Relaxed structures from a DFT study of interstitial H in amorphous Ga-Zn oxide (Ga:Zn = 1:1)

They can include metastable forms and reference structures, such as a clean host or a free molecule. Learned potentials proposed many of the starting structures, and made any amorphous part.

A periodic cell (Ga36HO90Zn36, charge +1), relaxed in HSE06:
163
Lattice="12.613 0 0 0 12.613 0 0 0 12.613" pbc="T T T"
O 4.53 8.759 0.028
O 10.427 0.658 0.127
O 12.005 10.612 0.051
O 2.547 10.479 0.163
Zn 6.116 6.95 0.38
O 12.609 7.446 0.538
O 8.645 10.936 0.618
O 6.376 1.207 0.801
Zn 6.765 3.118 0.842
O 6.976 8.639 1.019
O 0.867 3.102 1.075
Zn 9.077 5.264 1.119
O 3.873 0.133 1.218
Zn 4.006 2.135 1.261
O 8.519 3.489 1.329
O 11.126 5.113 1.286
Zn 8.94 8.695 1.314
Zn 0.091 1.334 1.377
Zn 9.441 1.849 1.367
Ga 3.416 9.319 1.441
Ga 4.372 5.287 1.713
Ga 11.985 11.033 1.823
Ga 5.604 12.517 1.922
O 5.206 3.612 1.956
O 0.73 12.267 1.97
Ga 0.439 7.898 2.246
O 5.738 6.41 2.255
O 11.202 2.077 2.378
O 2.762 5.167 2.446
O 8.754 6.745 2.381
O 2.262 8.252 2.45
Ga 8.759 11.477 2.39
Ga 1.85 3.639 2.523
Zn 2.473 12.598 2.544
Ga 11.471 3.858 2.571
O 6.832 11.467 2.75
O 8.693 0.728 2.834
Zn 6.571 9.541 2.82
O 12.353 9.523 2.839
O 4.572 9.783 2.824
O 10.624 11.687 2.811
O 2.78 2.058 2.882
O 8.784 9.644 3.025
Ga 7.149 6.768 3.387
Zn 10.393 6.418 3.508
O 12.338 6.736 3.515
O 5.212 0.856 3.588
O 0.409 3.969 3.629
Zn 10.532 0.783 3.701
Zn 5.891 3.812 3.76
H 2.035 10.568 3.846
O 10.261 4.421 3.897
Zn 7.163 0.861 4.016
O 2.694 11.226 4.107
Zn 2.459 7.703 4.327
Ga 3.863 1.804 4.446
O 6.919 8.323 4.394
O 6.939 5.347 4.536
Ga 4.23 10.156 4.596
O 7.231 2.697 4.745
Zn 8.511 4.098 4.655
Ga 0.527 5.508 4.673
Ga 8.891 8.973 4.748
Ga 12.191 10.015 4.652
O 9.519 7.234 5.019
O 4.464 3.449 5.073
O 12.583 11.749 5.134
O 2.168 6.036 5.179
O 0.904 8.905 5.292
O 10.53 9.822 5.289
O 10.404 1.645 5.483
O 2.66 1.124 5.558
O 3.549 8.746 5.63
O 7.669 0.005 5.729
Zn 10.876 3.544 5.672
O 5.515 10.68 5.734
Zn 1.727 12.152 5.786
Zn 3.285 4.737 6.059
O 12.206 4.85 6.113
Zn 6.04 2.725 6.332
Zn 11.759 0.302 6.432
Zn 6.406 5.716 6.392
Zn 6.523 8.976 6.399
O 8.295 9.712 6.403
Ga 9.008 0.916 6.529
O 9.283 4.554 6.512
Ga 9.303 6.422 6.633
Ga 6.141 12.14 6.644
Ga 1.987 9.259 6.685
O 5.237 1.124 6.887
Ga 9.892 10.429 6.907
O 4.567 5.818 7.224
O 7.642 6.978 7.151
Zn 2.289 1.785 7.346
O 2.132 10.951 7.292
O 10.092 12.205 7.298
O 0.419 1.211 7.422
O 2.429 3.697 7.427
O 6.55 4.113 7.531
Zn 4.066 7.626 7.647
Ga 11.973 5.32 7.848
O 10.781 6.743 7.76
O 8.548 1.8 8.032
Zn 8.403 3.726 8.114
O 2.251 8.179 8.13
O 5.634 8.637 8.136
O 10.991 9.803 8.215
O 5.998 11.928 8.496
O 3.073 0.585 8.739
O 11.285 3.848 8.702
Ga 5.109 4.705 8.72
Ga 4.886 0.896 8.764
O 0.843 5.793 8.825
Zn 12.38 2.152 8.9
Zn 7.098 7.478 8.983
Ga 10.739 8.159 8.957
Ga 2.367 11.545 9.046
Ga 2.016 4.313 9.064
O 4.815 2.854 9.167
Zn 5.545 10.24 9.307
Zn 9.208 0.658 9.414
Ga 1.18 7.498 9.486
Zn 11.62 11.246 9.527
O 6.257 5.82 9.73
O 9.029 7.875 9.653
O 11.151 0.774 9.776
O 3.492 5.042 9.901
O 1.235 2.96 10.013
O 8.771 4.241 9.988
O 12.208 8.22 10.084
O 3.719 10.709 10.146
O 0.868 11.27 10.06
Ga 10.583 4.199 10.39
O 9.914 11.005 10.474
O 6.803 9.421 10.66
O 5.03 0.825 10.809
Zn 8.757 9.502 10.785
Ga 7.251 4.801 10.889
O 2.362 7.533 10.883
O 8.176 0.379 11.041
Ga 4.657 2.709 10.977
O 11.001 5.824 11.16
Zn 3.135 9.216 11.26
Zn 9.367 6.851 11.351
Ga 11.54 1.367 11.463
Ga 2.96 5.886 11.496
O 11.415 3.156 11.596
O 6.231 3.462 11.601
Ga 6.551 0.367 11.778
Ga 1.399 3.017 11.875
O 1.322 5.044 11.926
O 0.656 1.026 12.036
Zn 11.747 8.815 11.999
Zn 0.954 11.591 12.02
Zn 3.906 11.829 11.981
Ga 9.459 11.921 11.985
O 3.296 2.827 12.18
O 7.811 5.977 12.22
O 9.814 8.488 12.256
Ga 6.176 9.668 12.359
Ga 12.276 5.704 12.537
O 5.78 11.43 12.538
O 4.411 5.886 12.587

A periodic cell (Ga36HO90Zn36, charge +1), relaxed in r2SCAN:
163
Lattice="12.613 0 0 0 12.613 0 0 0 12.613" pbc="T T T"
O 4.535 8.722 0.027
O 10.434 0.631 0.171
O 2.54 10.448 0.175
Zn 6.056 6.973 0.348
O 12.591 7.458 0.516
O 8.688 10.914 0.664
O 6.377 1.193 0.841
Zn 6.753 3.105 0.867
O 6.99 8.634 1.025
O 0.825 3.16 1.095
Zn 9.06 5.262 1.111
O 3.852 0.094 1.239
Zn 3.941 2.094 1.282
O 11.104 5.138 1.287
Zn 8.954 8.759 1.285
Zn 0.185 1.353 1.427
Zn 9.452 1.852 1.376
O 8.509 3.484 1.365
Ga 3.412 9.289 1.458
Ga 4.343 5.265 1.7
Ga 11.942 11.05 1.766
O 0.763 12.218 1.813
O 5.177 3.594 1.952
Ga 5.587 12.511 1.964
O 5.69 6.425 2.223
Ga 0.461 7.878 2.224
O 11.231 2.066 2.376
O 2.735 5.198 2.45
O 8.75 6.745 2.388
O 2.285 8.17 2.431
Ga 8.769 11.495 2.429
Ga 11.494 3.857 2.548
Ga 1.85 3.651 2.55
Zn 2.495 12.267 2.575
Zn 6.529 9.534 2.796
O 12.384 9.535 2.764
O 4.575 9.752 2.828
O 6.844 11.452 2.772
O 8.714 0.739 2.865
O 2.743 2.06 2.869
O 10.652 11.673 2.879
O 8.856 9.647 3.035
Ga 7.111 6.724 3.325
Zn 10.397 6.4 3.466
O 12.33 6.758 3.515
O 5.222 0.88 3.603
Zn 10.573 0.798 3.721
Zn 5.881 3.772 3.746
O 0.401 3.986 3.653
O 10.261 4.422 3.878
Zn 7.166 0.865 4.032
O 2.767 11.29 4.18
Zn 2.489 7.743 4.332
Ga 3.809 1.79 4.424
O 6.929 8.286 4.358
O 6.942 5.33 4.511
Ga 12.457 10.127 4.522
Zn 8.52 4.066 4.614
Ga 4.18 10.235 4.597
Ga 0.538 5.54 4.677
Ga 8.769 8.872 4.675
O 7.229 2.692 4.761
O 4.455 3.445 5.062
O 9.656 7.278 5.059
O 0.003 11.846 5.053
O 2.178 6.069 5.196
O 0.906 8.859 5.313
O 10.816 9.598 5.353
O 10.426 1.679 5.482
O 2.581 1.246 5.585
H 10.988 8.664 5.585
O 7.686 0 5.74
Zn 10.892 3.561 5.657
O 3.581 8.755 5.668
O 5.569 10.655 5.719
Zn 1.848 12.148 5.678
Zn 3.281 4.732 6.035
O 12.192 4.886 6.113
Zn 5.997 2.725 6.324
O 8.377 9.713 6.296
Zn 11.851 0.346 6.415
Zn 6.389 5.71 6.359
Zn 6.532 9.007 6.41
Ga 9.045 0.909 6.524
O 9.266 4.549 6.499
Ga 9.286 6.402 6.636
Ga 6.14 12.137 6.641
Ga 2.007 9.293 6.683
O 5.218 1.113 6.886
Ga 9.935 10.409 6.904
O 7.622 7.014 7.098
O 4.567 5.831 7.201
O 10.177 12.175 7.169
O 2.078 10.995 7.29
Zn 2.27 1.801 7.393
O 2.45 3.717 7.436
O 0.401 1.265 7.49
O 6.537 4.116 7.516
Zn 4.072 7.657 7.561
O 10.77 6.759 7.753
Ga 11.963 5.329 7.857
O 8.581 1.785 8.038
Zn 8.385 3.716 8.097
O 2.272 8.219 8.143
O 5.646 8.651 8.134
O 10.979 9.783 8.239
O 6.002 11.924 8.505
O 11.245 3.866 8.707
Ga 5.082 4.708 8.706
O 3.063 0.6 8.77
Ga 4.881 0.894 8.773
O 0.832 5.817 8.824
Zn 12.333 2.181 8.95
Zn 7.073 7.464 8.97
Ga 10.722 8.135 8.996
Ga 1.998 4.331 9.062
Ga 2.337 11.561 9.055
O 4.824 2.849 9.177
Zn 5.52 10.243 9.315
Zn 9.174 0.731 9.494
Ga 1.189 7.525 9.476
O 8.993 7.853 9.648
Zn 11.612 11.255 9.571
O 6.237 5.823 9.722
O 11.12 0.777 9.813
O 3.485 5.044 9.898
O 1.204 2.989 10.02
O 8.728 4.228 9.978
O 12.207 8.226 10.094
O 0.854 11.285 10.101
O 3.706 10.719 10.156
Ga 10.537 4.208 10.396
O 9.874 11.009 10.447
O 6.785 9.406 10.653
O 5.016 0.816 10.833
Zn 8.729 9.502 10.752
Ga 7.215 4.796 10.893
O 2.348 7.543 10.896
Ga 4.639 2.707 10.992
O 8.18 0.387 11.102
O 10.968 5.845 11.144
Zn 3.13 9.218 11.26
Zn 9.321 6.85 11.374
Ga 11.527 1.381 11.508
Ga 2.942 5.89 11.491
O 11.341 3.171 11.629
O 6.222 3.444 11.622
Ga 6.538 0.366 11.812
Ga 1.385 3.029 11.886
O 1.299 5.054 11.912
O 0.664 1.082 12.036
Zn 11.746 8.83 11.983
Zn 3.896 11.827 11.992
Ga 9.482 11.891 12.003
Zn 0.965 11.625 12.077
O 3.276 2.828 12.198
O 7.775 5.975 12.232
O 9.804 8.502 12.225
Ga 6.168 9.656 12.359
Ga 12.252 5.714 12.521
O 4.403 5.853 12.566
O 11.927 10.653 12.598
O 5.776 11.414 12.552

A periodic cell (Ga36HO90Zn36, charge +1), relaxed in HSE06:
163
Lattice="12.613 0 0 0 12.613 0 0 0 12.613" pbc="T T T"
O 4.527 8.73 0.029
O 11.941 10.634 0.013
O 10.424 0.637 0.159
O 2.542 10.453 0.191
Zn 6.072 6.958 0.348
O 12.588 7.45 0.528
O 8.688 10.919 0.664
O 6.369 1.192 0.829
Zn 6.746 3.103 0.856
O 6.98 8.636 1.014
O 0.838 3.155 1.087
Zn 9.061 5.254 1.119
O 3.863 0.091 1.252
Zn 3.937 2.095 1.285
O 11.108 5.129 1.289
Zn 8.938 8.778 1.275
Zn 0.182 1.357 1.425
Zn 9.448 1.853 1.377
O 8.501 3.48 1.353
Ga 3.412 9.279 1.464
Ga 4.345 5.264 1.688
Ga 11.95 11.047 1.787
O 0.754 12.227 1.837
O 5.18 3.601 1.949
Ga 5.592 12.533 1.975
O 5.696 6.413 2.217
Ga 0.459 7.88 2.229
O 11.227 2.074 2.372
O 2.739 5.197 2.428
O 8.745 6.733 2.399
O 2.278 8.174 2.434
Ga 8.764 11.495 2.426
Ga 1.847 3.663 2.541
Ga 11.487 3.859 2.556
Zn 2.494 12.245 2.566
Zn 6.522 9.536 2.784
O 12.392 9.535 2.782
O 4.569 9.728 2.838
O 6.836 11.453 2.761
O 8.705 0.733 2.861
O 2.747 2.083 2.871
O 10.643 11.676 2.87
O 8.851 9.651 3.035
Ga 7.106 6.72 3.323
Zn 10.393 6.398 3.476
O 12.329 6.759 3.517
O 5.228 0.902 3.601
O 0.4 3.995 3.641
Zn 10.559 0.803 3.708
Zn 5.872 3.777 3.75
O 10.258 4.42 3.882
Zn 7.172 0.876 4.046
O 2.789 11.286 4.178
Zn 2.494 7.741 4.339
O 6.927 8.283 4.345
Ga 3.804 1.799 4.418
O 6.934 5.338 4.514
Ga 12.468 10.107 4.542
Zn 8.51 4.082 4.63
Ga 4.188 10.226 4.601
Ga 0.536 5.541 4.673
Ga 8.748 8.868 4.664
O 7.224 2.703 4.759
O 4.45 3.445 5.064
O 9.667 7.298 5.067
O 0.021 11.821 5.068
O 2.182 6.053 5.173
O 0.926 8.851 5.326
O 10.828 9.592 5.355
O 10.421 1.676 5.476
H 10.941 8.642 5.544
O 2.598 1.231 5.584
Zn 10.892 3.564 5.658
O 3.589 8.756 5.673
O 5.566 10.667 5.722
Zn 1.866 12.132 5.675
O 7.678 0.015 5.756
Zn 3.279 4.734 6.048
O 12.195 4.891 6.11
Zn 5.989 2.728 6.32
O 8.384 9.714 6.281
Zn 11.857 0.349 6.396
Zn 6.397 5.707 6.371
Zn 6.537 9.036 6.42
Ga 9.056 0.899 6.528
O 9.27 4.56 6.499
Ga 9.296 6.41 6.637
Ga 6.133 12.147 6.649
Ga 2.022 9.288 6.693
O 5.223 1.118 6.901
Ga 9.946 10.401 6.887
O 7.635 7.011 7.096
O 10.187 12.162 7.142
O 4.573 5.826 7.211
O 2.087 10.984 7.299
Zn 2.257 1.804 7.381
O 2.445 3.72 7.446
O 0.385 1.294 7.471
O 6.538 4.11 7.52
Zn 4.078 7.651 7.574
O 10.776 6.761 7.752
Ga 11.97 5.334 7.851
O 8.601 1.785 8.032
Zn 8.385 3.713 8.094
O 2.272 8.207 8.144
O 5.653 8.65 8.132
O 10.96 9.785 8.242
O 5.988 11.924 8.504
O 11.253 3.881 8.709
Ga 5.085 4.706 8.71
O 3.058 0.597 8.765
Ga 4.87 0.895 8.775
O 0.835 5.815 8.822
Zn 12.33 2.186 8.951
Zn 7.078 7.459 8.963
Ga 10.726 8.137 8.99
Ga 2 4.33 9.07
Ga 2.338 11.56 9.059
O 4.817 2.855 9.181
Zn 5.518 10.243 9.319
Zn 9.167 0.76 9.511
Ga 1.188 7.518 9.476
O 9.002 7.855 9.643
Zn 11.603 11.263 9.564
O 6.247 5.815 9.718
O 11.114 0.786 9.818
O 3.482 5.051 9.899
O 1.202 2.995 10.027
O 8.736 4.227 9.976
O 12.208 8.222 10.085
O 0.85 11.292 10.094
O 3.697 10.713 10.158
Ga 10.543 4.215 10.393
O 9.88 11.007 10.466
O 6.785 9.407 10.655
Zn 8.732 9.5 10.749
O 5.024 0.823 10.824
Ga 7.225 4.793 10.888
O 2.343 7.542 10.894
Ga 4.646 2.705 10.991
O 8.171 0.381 11.104
O 10.971 5.839 11.157
Zn 3.119 9.219 11.273
Zn 9.329 6.853 11.364
Ga 11.525 1.385 11.509
Ga 2.94 5.893 11.49
O 11.335 3.168 11.617
O 6.224 3.45 11.612
Ga 6.531 0.36 11.807
Ga 1.395 3.027 11.886
O 1.302 5.055 11.919
O 0.655 1.077 12.038
Zn 11.741 8.818 11.991
Zn 3.9 11.813 12.008
Ga 9.474 11.896 12.005
Zn 0.944 11.617 12.07
O 3.282 2.818 12.191
O 7.787 5.968 12.223
O 9.801 8.498 12.225
Ga 6.157 9.653 12.351
Ga 12.255 5.709 12.528
O 5.778 11.41 12.534
O 4.4 5.863 12.562

A periodic cell (Ga36HO90Zn36, charge +1), relaxed in r2SCAN:
163
Lattice="12.613 0 0 0 12.613 0 0 0 12.613" pbc="T T T"
O 10.435 0.622 0.163
O 2.599 10.459 0.18
Zn 6.138 6.956 0.365
O 12.557 7.469 0.551
O 8.699 10.923 0.605
O 6.474 1.125 0.78
Zn 6.839 3.029 0.836
O 7.001 8.643 0.948
Zn 9.09 5.254 1.111
O 3.919 0.094 1.228
O 0.949 3.22 1.163
Zn 3.929 2.094 1.305
O 11.133 5.132 1.336
Zn 8.957 8.735 1.271
Zn 9.511 1.827 1.423
O 8.57 3.465 1.364
Ga 3.479 9.226 1.375
Zn 0.306 1.405 1.508
Ga 4.514 5.204 1.673
Ga 11.986 11.046 1.743
O 0.829 12.211 1.733
O 5.276 3.539 1.956
Ga 5.643 12.563 1.982
Ga 0.475 7.901 2.249
O 5.735 6.462 2.268
O 2.339 8.059 2.274
O 11.31 2.053 2.42
O 8.768 6.734 2.376
Ga 8.789 11.486 2.38
Zn 2.563 12.066 2.475
Ga 1.922 3.743 2.642
Ga 11.512 3.858 2.608
O 2.965 5.25 2.609
O 4.624 9.689 2.748
O 6.861 11.457 2.744
Zn 6.601 9.529 2.782
O 12.472 9.568 2.769
O 10.671 11.671 2.789
O 8.759 0.719 2.893
O 2.803 2.151 2.913
O 8.797 9.637 2.997
Ga 7.18 6.757 3.401
Zn 10.405 6.413 3.503
O 5.284 0.922 3.601
O 12.346 6.8 3.563
O 0.441 4.068 3.672
Zn 10.644 0.732 3.751
Zn 5.915 3.722 3.787
Zn 2.928 6.986 3.772
O 10.287 4.415 3.933
Zn 7.232 0.867 4.07
O 2.791 11.221 4.13
O 6.965 8.329 4.397
Ga 3.829 1.742 4.457
O 6.916 5.336 4.547
Ga 4.161 10.107 4.509
Ga 12.264 10.127 4.538
Zn 8.527 4.12 4.687
Ga 8.932 8.972 4.732
O 7.281 2.689 4.814
Ga 0.49 5.587 4.768
O 9.528 7.224 5.032
O 12.558 11.9 4.999
O 4.47 3.405 5.091
O 2.191 5.996 5.215
O 10.57 9.891 5.165
O 3.411 8.504 5.287
H 2.421 8.714 5.353
O 10.402 1.627 5.506
O 0.792 9.066 5.517
O 2.629 1.084 5.59
Zn 1.817 11.994 5.623
Zn 10.87 3.517 5.722
O 5.47 10.561 5.721
O 7.699 12.523 5.75
Zn 3.303 4.676 6.08
O 12.197 4.833 6.167
Zn 11.868 0.347 6.433
Zn 6.027 2.728 6.363
Zn 6.325 5.775 6.385
Zn 6.585 8.937 6.408
O 9.271 4.591 6.547
O 8.43 9.63 6.484
Ga 9.04 0.842 6.554
Ga 6.107 12.066 6.601
Ga 9.257 6.465 6.675
Ga 10.057 10.413 6.84
O 5.256 1.092 6.856
O 4.484 5.909 7.21
O 7.576 7.023 7.185
Zn 2.23 1.762 7.33
Zn 3.747 7.777 7.325
Ga 0.777 9.496 7.264
O 10.195 12.161 7.347
O 0.322 1.456 7.422
O 1.67 11.089 7.421
O 2.482 3.666 7.469
O 6.499 4.167 7.52
O 10.803 6.776 7.738
Ga 11.932 5.31 7.895
O 8.563 1.803 8.016
O 5.425 8.624 8.01
O 11.478 9.707 7.968
Zn 8.359 3.741 8.097
O 1.936 8.316 8.121
O 5.964 11.886 8.467
O 3.075 0.617 8.732
Ga 4.896 0.901 8.738
Ga 5.047 4.758 8.706
O 11.212 3.867 8.759
O 0.824 5.758 8.861
Ga 10.814 8.183 8.942
Zn 12.339 2.22 8.992
Zn 6.904 7.552 9.002
Ga 2.007 4.287 9.081
Ga 2.32 11.616 9.08
O 4.847 2.86 9.171
Zn 5.428 10.196 9.191
Zn 9.224 0.746 9.438
Ga 1.164 7.442 9.552
O 9.099 7.936 9.562
Zn 11.691 11.415 9.656
O 6.199 5.853 9.751
O 11.155 0.823 9.874
O 3.479 5.03 9.917
O 8.714 4.251 9.976
O 1.207 2.987 10.075
O 12.211 8.23 10.134
O 3.683 10.718 10.112
O 0.892 11.359 10.203
Ga 10.51 4.221 10.44
O 9.971 10.947 10.38
O 6.782 9.265 10.496
Zn 8.733 9.506 10.693
O 5.057 0.809 10.803
Ga 7.205 4.82 10.888
O 2.379 7.525 10.905
O 8.231 0.297 11.011
Ga 4.688 2.692 10.985
O 10.977 5.854 11.173
Zn 3.114 9.232 11.213
Zn 9.337 6.886 11.294
Ga 2.985 5.884 11.514
Ga 11.547 1.442 11.579
O 6.252 3.448 11.63
Ga 6.598 0.297 11.746
O 11.313 3.219 11.702
Ga 1.44 3.054 11.934
O 1.329 5.079 11.961
Zn 11.721 8.834 12.002
Zn 3.948 11.823 11.956
Ga 9.552 11.856 11.952
O 0.687 1.163 12.099
O 3.332 2.834 12.208
O 7.82 5.985 12.214
O 9.782 8.518 12.198
Ga 6.179 9.584 12.226
Zn 1.003 11.676 12.158
O 5.81 11.341 12.387
O 4.549 8.672 12.531
Ga 12.253 5.716 12.556
O 4.464 5.826 12.571
O 11.937 10.665 12.576

A periodic cell (Ga36HO90Zn36, charge +1), relaxed in HSE06:
163
Lattice="12.613 0 0 0 12.613 0 0 0 12.613" pbc="T T T"
O 10.431 0.63 0.159
O 2.598 10.462 0.197
Zn 6.166 6.937 0.368
O 12.553 7.461 0.557
O 8.703 10.93 0.61
O 6.449 1.126 0.779
Zn 6.827 3.029 0.828
O 6.991 8.645 0.934
Zn 9.095 5.246 1.113
O 3.926 0.086 1.243
O 0.964 3.218 1.16
Zn 3.928 2.09 1.306
O 8.561 3.461 1.347
O 11.14 5.123 1.335
Zn 8.942 8.761 1.254
Zn 9.508 1.832 1.426
Ga 3.481 9.216 1.377
Zn 0.304 1.412 1.509
Ga 4.515 5.208 1.664
O 0.819 12.216 1.741
Ga 11.986 11.046 1.758
O 5.274 3.549 1.954
Ga 5.641 12.581 2.005
Ga 0.471 7.902 2.248
O 5.75 6.447 2.259
O 2.331 8.059 2.271
O 11.308 2.063 2.42
O 8.766 6.722 2.381
Ga 8.784 11.488 2.383
Zn 2.554 12.044 2.467
Ga 1.926 3.755 2.636
Ga 11.512 3.862 2.612
O 2.972 5.254 2.599
O 6.854 11.46 2.735
Zn 6.598 9.531 2.774
O 12.479 9.568 2.774
O 4.619 9.666 2.754
O 10.665 11.677 2.787
O 8.75 0.716 2.891
O 2.809 2.172 2.916
O 8.794 9.643 2.994
Ga 7.183 6.756 3.4
Zn 10.401 6.408 3.51
O 5.286 0.936 3.611
O 12.346 6.799 3.561
Zn 10.627 0.743 3.741
O 0.444 4.076 3.661
Zn 5.899 3.73 3.791
Zn 2.93 6.986 3.768
O 10.282 4.407 3.932
Zn 7.238 0.878 4.089
O 2.814 11.222 4.129
O 6.97 8.327 4.384
Ga 3.822 1.749 4.456
O 6.906 5.345 4.549
Ga 4.167 10.1 4.51
Ga 12.281 10.111 4.545
Zn 8.513 4.136 4.697
Ga 8.936 8.967 4.72
O 7.271 2.701 4.808
Ga 0.489 5.588 4.762
O 9.523 7.222 5.035
O 12.577 11.876 5.01
O 4.461 3.406 5.096
O 10.586 9.865 5.15
O 2.19 5.984 5.199
O 3.412 8.503 5.285
H 2.427 8.714 5.354
O 10.404 1.618 5.511
O 0.812 9.062 5.521
O 2.635 1.08 5.59
Zn 1.835 11.981 5.626
Zn 10.861 3.522 5.717
O 5.471 10.57 5.719
O 7.694 12.538 5.77
Zn 3.293 4.676 6.096
O 12.198 4.835 6.16
Zn 11.876 0.345 6.419
Zn 6.016 2.727 6.357
Zn 6.332 5.769 6.398
Zn 6.598 8.953 6.4
O 9.27 4.596 6.545
O 8.446 9.631 6.463
Ga 9.059 0.819 6.57
Ga 6.102 12.071 6.608
Ga 9.259 6.468 6.676
Ga 10.079 10.393 6.819
O 5.26 1.092 6.872
O 4.485 5.901 7.22
O 7.582 7.022 7.187
Zn 2.226 1.759 7.329
Zn 3.75 7.774 7.327
Ga 0.786 9.488 7.265
O 10.215 12.135 7.325
O 0.328 1.419 7.448
O 1.685 11.071 7.43
O 2.461 3.667 7.477
O 6.497 4.159 7.525
O 10.803 6.766 7.737
Ga 11.941 5.311 7.885
O 11.488 9.679 7.942
O 8.582 1.798 8.013
O 5.428 8.629 7.998
Zn 8.357 3.735 8.092
O 1.933 8.301 8.12
O 5.954 11.884 8.466
O 3.075 0.611 8.736
Ga 4.89 0.897 8.744
Ga 5.048 4.755 8.711
O 11.222 3.878 8.758
O 0.824 5.755 8.86
Ga 10.829 8.177 8.931
Zn 12.34 2.227 8.992
Zn 6.885 7.551 8.994
Ga 2.007 4.288 9.09
Ga 2.313 11.619 9.085
O 4.838 2.865 9.173
Zn 5.418 10.196 9.192
Zn 9.201 0.794 9.479
Ga 1.165 7.435 9.55
O 9.12 7.947 9.552
O 6.206 5.843 9.747
Zn 11.677 11.465 9.662
O 11.138 0.85 9.887
O 3.475 5.034 9.919
O 8.721 4.242 9.973
O 1.202 2.996 10.086
O 12.216 8.225 10.127
O 3.668 10.712 10.115
O 0.881 11.379 10.202
Ga 10.516 4.231 10.433
O 9.967 10.968 10.393
O 6.782 9.258 10.491
Zn 8.741 9.509 10.676
O 5.065 0.819 10.795
Ga 7.216 4.814 10.88
O 2.375 7.521 10.901
O 8.22 0.313 11.037
Ga 4.693 2.692 10.982
O 10.979 5.853 11.179
Zn 3.099 9.232 11.224
Zn 9.346 6.896 11.28
Ga 2.983 5.887 11.513
Ga 11.542 1.46 11.588
O 6.252 3.455 11.621
O 11.302 3.228 11.697
Ga 6.583 0.297 11.752
Ga 1.45 3.053 11.937
O 1.333 5.08 11.969
Zn 11.718 8.826 12.003
Zn 3.952 11.804 11.973
Ga 9.544 11.868 11.96
O 0.676 1.17 12.104
O 3.337 2.824 12.202
O 7.834 5.979 12.198
O 9.778 8.524 12.19
Ga 6.168 9.575 12.212
Zn 0.981 11.673 12.162
O 5.814 11.331 12.358
O 4.539 8.681 12.528
Ga 12.254 5.712 12.558
O 4.459 5.836 12.57
O 11.942 10.651 12.598
